Relaxed structures: amorphous SiO2/HfO2 with an oxide layer of 75% Zr and 25% W

Each slab has the added oxide between SiO2 below and HfO2 above. Learned potentials melted, quenched and relaxed it. DFT then relaxed only its middle, for up to 12 steps.

A slab (Hf24O114Si24W2Zr6), relaxed in r2SCAN:
170
Lattice="10.5 0 0 0 10.5 0 0 0 30" pbc="T T F"
O 8.393 4.509 5.312
O 8.244 7.063 5.301
O 7.973 9.884 5.386
O 0.347 5.81 5.523
O 7.394 2.097 5.654
O 5.726 4.216 5.786
O 3.001 4.612 5.815
Si 9.213 5.822 5.838
O 9.852 1.128 5.99
Si 7.237 3.66 6.09
Si 8.273 8.459 6.143
Si 8.248 0.815 6.162
O 0.649 3.451 6.233
Si 1.443 4.853 6.326
O 4.195 2.248 6.423
Si 4.308 3.884 6.51
O 9.821 8.393 6.58
Si 0.405 1.994 6.87
O 1.873 1.411 7.121
O 1.326 9.439 7.39
Si 3.43 1.327 7.51
O 9.158 5.789 7.465
O 7.431 8.527 7.558
O 3.8 10.243 7.615
O 7.784 0.582 7.716
O 7.485 3.846 7.703
O 1.698 5.361 7.857
Si 0.031 8.687 7.982
O 4.382 4.26 8.114
O 3.086 7.684 8.177
Si 2.68 9.255 8.238
O 10.147 2.132 8.265
Si 8.338 4.94 8.561
Si 7.905 9.722 8.597
Si 1.965 6.646 8.796
O 0.535 7.417 8.853
O 9.495 9.501 8.927
O 3.798 1.893 8.982
Si 3.465 3.437 9.288
O 1.797 3.438 9.425
O 7.404 5.894 9.442
Si 0.153 3.12 9.488
O 9.56 4.33 9.465
O 2.286 9.72 9.773
O 7.135 9.681 9.994
O 2.356 6.247 10.311
O 4.255 3.668 10.66
O 5.04 6.248 10.756
Si 6.705 6.197 10.848
O 10.379 2.377 10.877
Si 2.215 9.914 11.368
Si 4.988 4.761 11.549
O 7.331 7.5 11.509
Si 7.399 9.135 11.512
O 6.616 4.778 11.723
O 3.661 10.363 11.884
O 1.042 0.4 12.008
O 1.636 8.544 12.095
O 8.827 9.548 12.116
Zr 2.907 6.721 12.195
Si 0.551 1.997 12.277
O 6.204 9.733 12.39
O 1.776 2.904 12.681
O 4.032 5.006 12.807
O 4.227 8.015 12.835
Si 4.686 9.562 12.887
Zr 10.42 9.25 13.242
O 9.919 1.93 13.413
O 1.777 5.843 13.599
O 7.335 2.371 13.736
O 10.209 7.406 13.847
O 4.741 2.569 13.997
Zr 2.958 3.559 14.195
O 4.557 10.193 14.342
Si 0.403 6.07 14.438
Si 8.694 1.898 14.459
O 10.107 4.681 14.492
Si 6.156 2.939 14.692
O 0.483 10.204 14.883
O 8.625 0.376 14.984
O 6.303 4.509 14.968
O 2.664 1.948 15.389
Hf 4.26 0.965 15.747
O 3.437 4.724 15.682
O 8.744 2.713 15.891
O 3.056 7.426 15.958
O 6.04 2.022 16.089
O 0.666 6.262 16.088
O 5.824 7.748 16.062
O 8.905 8.692 16.103
W 9.813 10.199 16.392
Zr 9.853 4.367 16.537
Zr 6.385 5.73 16.491
O 8.384 5.889 16.516
O 1.283 3.79 16.912
W 4.314 8.086 17.023
O 3.956 9.914 16.988
O 0.562 8.881 17.064
Hf 2.574 5.61 17.15
Hf 9.743 7.309 17.478
O 4.635 6.124 17.581
O 8.366 0.277 17.703
O 0.535 0.696 17.663
O 6.404 4.115 17.835
Zr 7.517 2.221 17.941
O 9.575 2.978 18.26
O 10.157 5.468 18.338
O 8.006 7.888 18.443
Hf 1.279 2.526 18.46
O 2.846 7.682 18.486
O 5.336 8.406 18.711
O 6.011 0.961 18.781
O 2.975 1.603 18.843
O 2.792 4.495 18.845
Hf 1.288 9.531 18.959
Hf 7.006 9.613 19.079
O 10.495 8.006 19.273
O 7.607 3.019 19.815
Hf 6.111 4.518 19.824
O 7.806 5.564 19.784
Hf 9.362 4.253 19.999
Hf 4.4 0.95 20.109
O 3.001 9.771 20.057
Hf 8.752 7.393 20.343
Hf 4.009 8.007 20.263
O 0.893 3.322 20.365
O 0.4 10.402 20.438
O 5.001 2.893 20.586
O 5.027 6.138 20.558
O 8.13 9.4 20.566
Hf 2.553 4.764 20.753
O 5.404 9.739 20.839
O 10.136 5.919 20.909
O 2.281 6.637 21.061
O 7.355 7.096 21.797
O 9.726 8.119 22.038
O 9.123 3.92 22.078
O 4.002 4.529 22.252
Hf 10.427 10.059 22.326
O 4.019 1.149 22.412
O 6.633 1.147 22.361
O 9.34 1.252 22.389
O 6.53 4.594 22.37
O 4.069 7.999 22.376
O 1.248 4.622 22.595
Hf 0.578 6.618 22.577
Hf 5.51 2.876 22.747
Hf 5.615 6.409 22.777
O 1.32 0.963 22.919
Hf 0.177 2.82 22.854
O 1.341 8.566 23.125
Hf 5.416 10.088 23.09
Hf 8.191 7.83 23.449
O 6.215 8.357 23.579
Hf 8.102 4.522 23.773
O 9.494 6.255 23.785
Hf 7.97 1.209 23.925
Hf 2.796 4.625 23.897
O 8.93 9.73 23.888
Hf 3.036 7.971 24.034
Hf 2.895 1.345 24.058
O 4.143 2.946 24.288
O 6.863 2.961 24.256
O 4.221 6.237 24.296
O 7.064 6.196 24.275
O 1.766 6.38 24.338
O 9.338 2.879 24.407
O 1.665 2.955 24.459
O 3.597 9.926 24.483
O 6.353 0.266 24.665

A slab (Hf24O114Si24W2Zr6), relaxed in r2SCAN:
170
Lattice="10.5 0 0 0 10.5 0 0 0 30" pbc="T T F"
O 4.413 2.258 5.442
O 3.94 5.146 5.492
O 2.058 3.404 5.631
O 4.41 7.723 5.746
O 5.436 10.142 5.833
O 2.868 0.084 5.903
O 1.858 6.798 5.901
Si 3.628 3.621 5.976
O 9.622 7.086 5.95
O 0.536 1.276 6.139
O 7.02 7.79 6.108
Si 4.308 0.776 6.191
Si 3.434 6.524 6.228
O 0.703 9.109 6.32
Si 5.616 8.594 6.397
O 10.113 3.799 6.471
Si 0.883 2.815 6.56
O 7.891 5.193 6.581
Si 0.564 7.515 6.578
Si 1.424 10.497 6.639
Si 8.194 6.815 6.702
Si 8.693 3.921 7.245
O 8.135 2.381 7.293
O 3.928 3.719 7.565
O 4.317 1.161 7.782
O 3.536 6.479 7.838
O 5.439 8.671 8.014
O 1.507 2.741 8.076
O 0.491 7.145 8.174
O 1.609 0.13 8.261
O 6.822 0.281 8.31
O 8.406 7.182 8.282
Si 4.563 2.6 8.519
Si 7.302 1.797 8.577
O 6.127 2.892 8.617
O 8.848 4.271 8.805
Si 1.221 1.483 9.063
Si 9.74 7.282 9.221
Si 6.03 9.64 9.164
O 10.123 1.513 9.287
Si 3.741 6.374 9.408
O 5.342 6.235 9.69
O 9.816 8.748 9.889
O 4.082 2.492 10.034
O 7.748 1.881 10.107
O 3.069 5.058 10.106
O 3.031 7.612 10.241
O 7.296 9.256 10.182
O 4.844 9.937 10.248
O 9.8 6.075 10.332
Si 8.927 4.688 10.354
O 1.797 1.53 10.567
Si 9.26 1.816 10.616
O 7.468 5.055 10.921
Si 8.749 9.404 10.926
Si 6.07 5.836 11.106
O 9.546 3.356 11.151
Si 3.151 2.069 11.267
O 9.269 0.405 11.447
Si 3.445 4.84 11.686
Si 2.578 7.653 11.808
O 5.056 4.807 11.87
O 6.163 7.219 11.906
Si 4.621 10.009 11.867
O 3.814 0.902 12.16
O 2.864 3.398 12.159
O 1.084 8.106 12.199
O 8.778 8.521 12.279
O 2.881 6.17 12.44
O 3.568 8.831 12.513
O 5.944 9.898 12.742
Zr 6.996 8.242 13.367
O 0.025 4.41 13.948
O 7.627 6.326 13.931
Zr 0.133 8.403 13.947
O 1.27 9.965 14.589
O 1.894 7.421 14.682
O 8.657 8.984 14.657
O 5.301 8.208 14.881
Zr 3.338 8.733 14.951
Si 7.234 5.591 15.278
W 9.907 3.799 15.405
O 8.074 4.139 15.436
O 0.034 2.122 15.676
O 5.705 5.46 15.727
O 10.356 7.417 15.95
Zr 1.257 0.523 16.35
O 7.679 6.665 16.471
Hf 8.691 8.452 16.547
O 3.476 7.42 16.581
O 2.996 9.952 16.608
O 0.081 4.826 16.715
O 2.87 2.136 16.781
Zr 1.569 6.744 16.842
Zr 5.529 7.263 16.792
O 6.779 9.043 17.025
O 10.193 9.948 16.981
O 2.898 4.922 17.12
W 3.175 3.407 17.962
O 5.025 3.279 18.352
O 1.534 8.372 18.429
O 5.479 5.975 18.508
O 1.463 0.504 18.625
O 1.339 3.237 18.598
O 8.467 3.227 18.615
O 4.902 8.421 18.603
O 5.006 0.432 18.743
O 1.064 5.945 18.668
O 8.702 8.388 18.652
O 8.475 5.691 18.844
O 8.456 0.37 18.863
Hf 3.264 9.688 18.864
Hf 6.782 4.479 19.032
Hf 6.702 9.667 18.978
Hf 10.153 4.457 19.057
Hf 10.269 9.691 19.077
O 3.245 2.888 19.931
Hf 1.44 1.849 20.233
Hf 4.995 1.793 20.212
Hf 8.44 1.849 20.204
Hf 4.921 7.012 20.208
Hf 1.57 7.068 20.261
Hf 8.548 7.092 20.274
O 6.66 2.978 20.396
O 6.757 8.189 20.356
O 3.207 8.321 20.379
O 10.208 2.969 20.473
O 10.335 8.229 20.509
O 3.183 0.471 20.633
O 6.692 0.475 20.704
O 10.295 0.474 20.678
O 6.69 5.647 20.719
O 10.217 5.667 20.741
O 3.255 5.807 20.667
O 4.978 1.617 22.349
O 8.478 1.617 22.349
O 1.476 1.619 22.352
O 1.476 6.87 22.359
O 4.976 6.868 22.354
O 8.481 6.867 22.357
O 8.48 4.342 22.549
O 1.479 9.592 22.549
O 4.979 9.591 22.546
O 8.483 9.59 22.549
O 1.479 4.344 22.552
O 4.978 4.343 22.55
Hf 3.229 0.206 22.834
Hf 6.731 0.205 22.834
Hf 10.23 0.206 22.836
Hf 3.228 5.458 22.842
Hf 6.73 5.455 22.84
Hf 10.229 5.458 22.843
Hf 1.478 2.87 23.938
Hf 4.978 2.868 23.935
Hf 8.479 2.868 23.936
Hf 1.479 8.122 23.942
Hf 4.98 8.121 23.938
Hf 8.481 8.12 23.94
O 3.231 1.575 24.305
O 6.729 1.576 24.303
O 10.226 1.574 24.308
O 3.234 6.827 24.314
O 6.726 6.827 24.309
O 10.227 6.825 24.317
O 3.228 4.016 24.365
O 6.729 4.016 24.363
O 10.229 4.015 24.365
O 3.228 9.268 24.362
O 6.731 9.268 24.361
O 10.231 9.267 24.365

A slab (Hf24O114Si24W2Zr6), relaxed in r2SCAN:
170
Lattice="10.5 0 0 0 10.5 0 0 0 30" pbc="T T F"
O 0.461 9.756 5.341
O 0.655 1.933 5.447
O 9.621 7.134 5.536
O 3.019 0.403 5.774
O 9.746 4.379 5.84
Si 1.363 0.512 5.95
Si 9.87 8.713 6.035
O 8.379 9.39 6.025
Si 10.28 2.947 6.431
Si 9.252 5.818 6.484
O 5.738 10.232 6.454
Si 4.124 10.233 6.831
O 7.651 5.815 6.89
O 3.642 8.702 6.892
O 8.962 2.128 6.969
O 4.944 6.432 6.968
Si 7.14 9.61 7.082
O 2.16 6.698 7.431
O 0.056 8.493 7.488
O 1.25 0.537 7.567
Si 3.674 7.267 7.603
O 0.745 3.134 7.747
Si 6.43 6.566 7.682
O 6.796 8.162 7.745
O 10.139 5.967 7.84
Si 0.728 7.141 8.083
O 7.773 0.113 8.195
O 4.055 0.388 8.325
Si 8.644 1.46 8.421
Si 0.999 1.764 8.604
O 6.143 5.999 9.204
O 3.961 7.389 9.198
O 10.04 1.382 9.261
O 7.563 2.341 9.259
O 2.251 1.972 9.556
Si 3.648 1.156 9.686
O 0.928 7.348 9.686
O 4.865 2.181 9.831
Si 5.356 7.181 10.082
O 6.162 8.622 10.159
Si 6.394 2.048 10.334
O 3.384 0.267 11.027
O 8.638 9.621 10.978
O 6.522 0.599 11.06
Si 7.006 9.553 11.202
Si 1.214 7.421 11.276
O 6.474 3.28 11.353
O 5.301 6.641 11.583
O 2.42 8.452 11.636
O 0.722 10.435 11.623
O 1.652 5.983 11.858
Si 9.873 9.585 12.03
Si 2.277 10.031 11.959
O 10.395 8.021 12.066
O 6.756 8.862 12.642
Si 6.518 3.395 12.929
O 10.484 4.393 13.049
O 2.654 3.815 13.079
Si 1.483 4.971 13.101
Zr 6.342 6.985 13.241
O 6.902 4.946 13.294
O 7.849 2.691 13.498
O 9.34 10.143 13.458
O 2.53 10.321 13.546
O 5.119 2.951 13.621
Si 3.672 3.299 14.219
Zr 8.815 4.334 14.165
O 8.479 6.547 14.309
O 4.745 6.816 14.258
O 1.831 5.73 14.531
Si 8.973 0.269 14.919
O 4.667 0.038 15.027
Si 3.02 0.315 15.004
O 3.049 1.981 15.002
O 7.35 0.348 15.241
O 9.842 1.569 15.29
O 7.003 8.264 15.312
O 3.787 4.258 15.542
O 10.304 4.589 15.639
O 0.099 7.062 15.826
W 8.88 7.603 15.771
O 9.295 9.414 15.903
O 7.987 3.816 16.012
Si 1.067 5.684 15.992
W 5.966 9.663 15.988
Zr 4.067 6.504 16.052
O 2.316 10.252 16.323
O 4.761 8.407 16.49
Zr 10.213 2.934 16.909
O 2.194 6.625 16.905
O 1.487 1.967 17.126
Zr 3.148 3.09 17.204
O 1.441 4.494 17.237
O 8.421 6.784 17.239
O 5.036 2.178 17.326
Zr 6.94 2.892 17.338
O 5.31 5.683 17.25
O 8.589 1.724 17.507
O 6.282 10.196 17.673
Hf 1.681 0.202 18.327
O 9.758 4.102 18.64
O 10.372 9.711 18.618
O 6.967 4.326 18.817
O 3.524 4.405 18.801
O 3.5 9.82 18.765
O 3.163 1.804 19.003
Hf 1.845 5.92 18.975
O 10.482 6.811 19.03
Hf 4.98 0.713 19.13
O 3.545 7.028 19.09
Hf 8.901 0.68 19.217
O 0.139 1.668 19.151
O 6.91 6.916 19.215
O 6.883 1.669 19.252
Hf 5.21 5.772 19.266
Hf 8.668 5.764 19.284
O 1.542 4.452 20.348
O 8.506 9.539 20.337
Hf 10.482 8.428 20.359
O 1.649 9.63 20.37
O 5.377 9.633 20.394
Hf 10.435 3.184 20.522
Hf 3.42 8.542 20.453
Hf 3.286 3.174 20.572
Hf 6.919 3.213 20.612
Hf 6.904 8.331 20.619
O 5.196 4.352 20.734
O 8.607 4.417 20.845
O 4.989 1.831 20.929
O 1.718 7.165 20.887
O 8.741 1.838 20.955
O 5.141 7.137 21.036
O 8.749 7.097 20.975
O 1.663 2.07 21.136
O 3.413 3.057 22.655
O 6.915 3.058 22.656
O 10.416 3.056 22.658
O 3.416 8.308 22.653
O 6.919 8.309 22.652
O 10.418 8.309 22.652
O 3.415 0.53 22.848
O 6.918 0.532 22.85
O 10.415 0.529 22.852
O 3.416 5.781 22.851
O 6.914 5.78 22.85
O 10.413 5.781 22.852
Hf 1.665 1.645 23.14
Hf 5.166 1.645 23.137
Hf 8.667 1.646 23.141
Hf 1.665 6.894 23.136
Hf 5.165 6.896 23.137
Hf 8.663 6.894 23.138
Hf 3.415 4.308 24.24
Hf 6.913 4.308 24.24
Hf 10.414 4.308 24.242
Hf 3.415 9.559 24.238
Hf 6.916 9.559 24.238
Hf 10.415 9.556 24.239
O 1.665 3.013 24.613
O 5.165 3.012 24.61
O 8.666 3.014 24.613
O 1.665 8.263 24.607
O 5.168 8.264 24.608
O 8.665 8.263 24.609
O 1.666 0.204 24.665
O 5.165 0.204 24.662
O 8.665 0.205 24.667
O 1.665 5.454 24.663
O 5.165 5.454 24.665
O 8.661 5.454 24.666

A slab (Hf24O114Si24W2Zr6), relaxed in r2SCAN:
170
Lattice="10.5 0 0 0 10.5 0 0 0 30" pbc="T T F"
O 3.448 8.718 5.376
O 0.634 7.739 5.531
O 6.03 9.548 5.506
O 8.596 8.468 5.865
O 4.009 0.845 5.973
O 7.993 0.663 6.138
Si 2.166 7.961 6.102
Si 4.506 9.771 6.088
O 9.42 3.087 6.256
O 9.349 5.873 6.348
O 2.666 6.396 6.328
Si 7.485 9.611 6.279
O 3.148 3.468 6.44
Si 9.773 7.464 6.421
O 10.472 0.589 6.522
Si 9.185 1.55 6.816
Si 3.411 1.947 7.035
Si 2.521 4.906 7.036
Si 9.834 4.478 7.061
O 0.948 4.583 7.21
O 1.863 9.152 7.217
Si 1.078 0.036 7.578
O 2.069 1.305 7.693
O 4.611 9.432 7.685
O 7.209 9.273 7.842
O 10.144 7.732 7.997
O 4.399 2.02 8.333
O 8.902 1.745 8.416
O 3.348 5.159 8.394
O 9.188 4.302 8.55
Si 5.838 8.989 8.64
O 0.243 10.16 8.918
O 5.655 7.423 9.028
Si 0.146 8.582 9.359
Si 8.932 2.994 9.461
O 1.674 8.182 9.772
Si 4.193 1.921 9.922
Si 3.294 4.744 9.946
O 6.001 9.78 10.033
O 3.418 3.222 10.374
O 7.675 3.442 10.421
O 1.827 5.094 10.515
Si 5.182 6.944 10.493
O 3.328 0.722 10.616
O 5.652 1.786 10.579
O 4.579 5.46 10.605
O 9.981 2.765 10.655
O 9.838 8.375 10.802
O 3.979 7.909 10.955
Si 6.134 0.376 11.185
Si 2.415 8.133 11.211
O 6.473 7.083 11.417
O 7.465 0.558 12.032
Si 1.389 5.422 12.031
Zr 8.723 3.501 12.088
O 1.646 7.013 12.057
Si 3.41 0.209 12.163
O 2.418 9.442 12.17
O 10.423 4.832 12.44
Si 9.685 8.728 12.42
O 5.054 10.475 12.423
O 10.113 10.273 12.575
O 8.106 8.435 12.829
O 7.851 5.388 12.918
W 7.058 6.924 13.221
O 10.137 2.351 13.259
O 2.29 4.838 13.26
O 3.021 1.201 13.357
O 7.094 2.871 13.512
O 5.226 6.817 13.584
O 10.408 7.927 13.64
Si 10.136 0.809 13.821
Zr 6.866 0.67 14.017
Hf 0.587 3.919 14.384
O 4.741 4.06 14.367
O 8.73 0.618 14.606
Zr 3.776 5.876 14.554
O 2.364 7.293 14.648
Si 6.145 3.466 14.735
O 0.927 0.553 14.77
Si 2.372 1.337 14.862
Si 0.762 7.271 14.88
O 7.327 7.011 15.028
O 2.068 2.894 15.119
O 0.311 5.723 15.098
O 6.455 9.762 15.284
O 6.235 2.057 15.661
O 9.814 3.09 15.717
O 6.972 4.439 15.764
O 3.352 0.766 16.009
O 0.463 7.987 16.292
O 4.258 6.328 16.47
Zr 8.202 2.931 16.63
Zr 7.421 6.301 16.941
Hf 7.267 9.549 17.076
O 8.662 0.754 17.239
O 8.612 7.968 17.238
O 8.835 4.881 17.36
O 3.761 3.388 17.493
Hf 4.311 1.481 17.619
O 6.088 7.987 17.75
Zr 4.01 7.694 17.904
O 5.648 10.459 18.028
Hf 0.026 7.74 18.149
O 2.128 8.411 18.285
O 6.394 5.497 18.543
O 8.462 2.717 18.649
O 0.858 5.848 18.629
O 5.804 2.602 18.756
W 9.467 0.774 18.946
O 0.32 2.187 18.857
Hf 4.706 4.341 18.9
O 0.073 9.781 18.889
O 3.023 1.06 19.139
Hf 9.767 4.485 19.127
O 7.927 9.86 19.126
O 3.755 6.258 19.253
O 9.002 6.49 19.41
O 4.083 9.05 19.777
Hf 6.086 9.575 19.965
Hf 2.149 9.511 20.071
Hf 1.885 2.374 20.208
O 3.188 3.982 20.206
Hf 7.152 2.579 20.301
Hf 2.055 5.831 20.272
Hf 7.293 5.991 20.342
O 8.832 1.193 20.544
O 8.46 4.258 20.584
O 0.739 4.223 20.688
O 1.208 7.729 20.655
O 6.033 0.851 20.809
O 5.955 4.286 20.769
O 6.273 7.687 20.756
O 1.099 0.646 20.852
O 2.052 2.493 22.422
O 7.302 2.483 22.423
O 2.055 5.981 22.416
O 7.304 5.985 22.42
O 2.054 9.484 22.421
O 7.305 9.479 22.422
O 4.777 2.482 22.615
O 10.025 2.487 22.613
O 4.779 5.982 22.613
O 10.028 5.985 22.61
O 4.779 9.482 22.613
O 10.03 9.488 22.615
Hf 0.643 0.738 22.905
Hf 5.893 0.732 22.906
Hf 0.646 4.236 22.903
Hf 5.894 4.234 22.905
Hf 0.646 7.734 22.901
Hf 5.897 7.732 22.906
Hf 3.309 2.484 24.004
Hf 8.559 2.485 24.006
Hf 3.31 5.982 24.001
Hf 8.562 5.983 24.003
Hf 3.31 9.481 24.003
Hf 8.56 9.482 24.004
O 2.016 0.74 24.375
O 4.456 0.731 24.428
O 7.266 0.733 24.376
O 9.707 0.736 24.431
O 2.017 4.24 24.378
O 4.459 4.233 24.429
O 7.268 4.237 24.376
O 9.71 4.235 24.428
O 2.018 7.733 24.372
O 4.459 7.732 24.429
O 7.269 7.734 24.379
O 9.71 7.733 24.425

A slab (Hf24O114Si24W2Zr6), relaxed in r2SCAN:
170
Lattice="10.5 0 0 0 10.5 0 0 0 30" pbc="T T F"
O 0.962 0.732 5.513
O 6.463 9.793 5.459
O 8.982 10.395 5.52
O 3.79 0.089 5.741
O 8.366 7.775 5.697
O 9.45 2.54 5.761
O 7.145 3.904 5.84
Si 7.912 9.303 6.038
Si 9.97 1.032 6.12
O 9.337 5.275 6.07
O 4.889 5.607 6.143
O 4.597 8.189 6.187
Si 5.062 9.721 6.297
Si 2.286 0.317 6.377
O 4.737 3.018 6.383
Si 8.681 3.822 6.408
Si 5.747 4.28 6.575
Si 9.066 6.73 6.752
Si 4.341 6.861 7.048
O 0.046 7.358 7.082
O 1.889 9.407 7.088
O 2.49 1.681 7.25
O 2.732 6.909 7.393
Si 3.699 2.698 7.573
Si 1.471 7.931 7.646
O 9.979 0.842 7.736
O 7.829 9.237 7.672
O 5.452 10.163 7.836
O 8.748 3.639 8.028
O 8.011 6.479 8.011
O 3.157 4.156 8.113
O 6.177 4.528 8.126
O 5.326 6.929 8.358
Si 6.609 5.971 8.732
Si 6.807 9.943 8.726
O 4.516 2.015 8.792
O 0.675 4.201 8.752
O 7.727 0.713 9.188
Si 9.355 0.779 9.229
O 1.29 8.162 9.219
Si 9.735 3.665 9.285
Si 2.168 4.119 9.391
O 9.785 2.179 9.942
O 9.924 9.959 9.987
O 2.534 2.75 10.242
O 6.163 9.423 10.157
Si 3.934 1.877 10.284
O 9.209 4.767 10.323
O 6.732 6.122 10.327
O 2.372 5.389 10.371
Si 0.288 8.645 10.375
O 3.804 0.297 10.565
O 9.86 7.361 10.717
Si 4.863 9.679 11.123
O 3.885 8.388 11.201
O 4.993 2.359 11.379
Si 9.646 5.902 11.387
O 1.225 8.983 11.643
Si 6.881 5.77 11.901
Si 2.042 5.481 11.957
O 6.547 4.224 12.053
O 0.443 5.333 12.171
Si 2.615 8.399 12.22
O 8.407 6.042 12.397
Si 5.855 2.899 12.616
O 2.464 6.857 12.638
O 2.902 4.316 12.674
O 5.265 10.052 12.68
O 6 6.614 12.953
O 6.961 2.008 13.336
O 2.934 9.274 13.531
O 4.832 3.203 13.848
O 9.561 2.988 14.138
Si 4.394 9.758 14.058
W 3.204 3.926 14.498
O 2.074 2.448 14.562
O 1.858 5.027 14.941
Zr 5.965 6.799 14.904
O 5.096 8.521 14.864
Hf 7.912 2.484 15.023
O 4.142 0.462 15.099
O 4.465 5.383 15.193
O 7.93 7.807 15.222
O 8.308 0.378 15.29
O 7.154 4.543 15.394
Zr 0.307 3.676 15.497
W 8.146 9.331 16.16
Zr 2.677 1.223 16.275
O 3.707 3.172 16.285
O 1.689 10.002 16.498
O 9.022 3.267 16.585
Zr 5.438 4.204 16.647
O 10.457 5.445 16.639
O 0.986 2.393 16.844
O 6.364 2.432 16.971
O 6.617 9.454 17.033
Zr 8.498 5.144 17.07
O 6.291 6.213 17.082
O 9.506 9.17 17.28
Zr 0.928 9.754 18.258
O 9.128 6.678 18.449
O 2.202 1.02 18.457
O 4.665 0.762 18.601
O 1.963 4.289 18.589
O 7.255 4.412 18.623
O 1.416 7.761 18.646
O 10.112 0.844 18.744
O 4.786 4.307 18.662
Hf 0.649 5.883 18.739
O 4.439 7.749 18.735
O 9.892 4.148 18.79
Hf 0.802 2.575 18.924
Hf 5.639 9.454 18.868
Hf 6.102 2.248 19.004
Hf 5.993 6.164 19.185
O 7.105 0.382 19.286
O 6.947 8.061 19.452
O 2.123 9.637 20.146
Hf 3.329 0.825 20.21
Hf 8.814 0.811 20.249
Hf 3.32 4.298 20.166
Hf 8.714 7.55 20.23
Hf 3.05 7.796 20.2
Hf 8.577 4.255 20.285
O 2.15 6.001 20.336
O 7.537 2.527 20.382
O 2.203 2.549 20.462
O 4.755 2.48 20.618
O 7.422 5.932 20.635
O 9.596 9.403 20.581
O 10.017 2.501 20.718
O 4.651 5.971 20.701
O 10.049 5.981 20.686
O 4.667 9.563 20.687
O 8.783 0.743 22.343
O 8.783 4.239 22.344
O 8.785 7.737 22.341
O 3.53 0.737 22.358
O 3.531 4.227 22.364
O 3.533 7.725 22.357
O 6.053 0.739 22.541
O 6.056 4.237 22.547
O 0.811 7.74 22.548
O 6.057 7.735 22.537
O 0.808 0.739 22.553
O 0.808 4.237 22.556
Hf 4.936 2.487 22.843
Hf 10.192 2.489 22.835
Hf 4.938 5.985 22.842
Hf 10.194 5.989 22.831
Hf 4.94 9.485 22.834
Hf 10.195 9.489 22.832
Hf 2.276 0.735 23.944
Hf 7.524 0.74 23.926
Hf 2.274 4.234 23.948
Hf 7.527 4.24 23.928
Hf 2.275 7.734 23.942
Hf 7.526 7.739 23.923
O 3.567 2.479 24.322
O 8.814 2.493 24.3
O 3.566 5.984 24.317
O 8.815 5.993 24.295
O 3.567 9.48 24.305
O 8.814 9.49 24.293
O 1.123 2.486 24.372
O 6.375 2.489 24.363
O 1.123 5.989 24.369
O 6.376 5.992 24.363
O 1.124 9.487 24.37
O 6.375 9.489 24.356
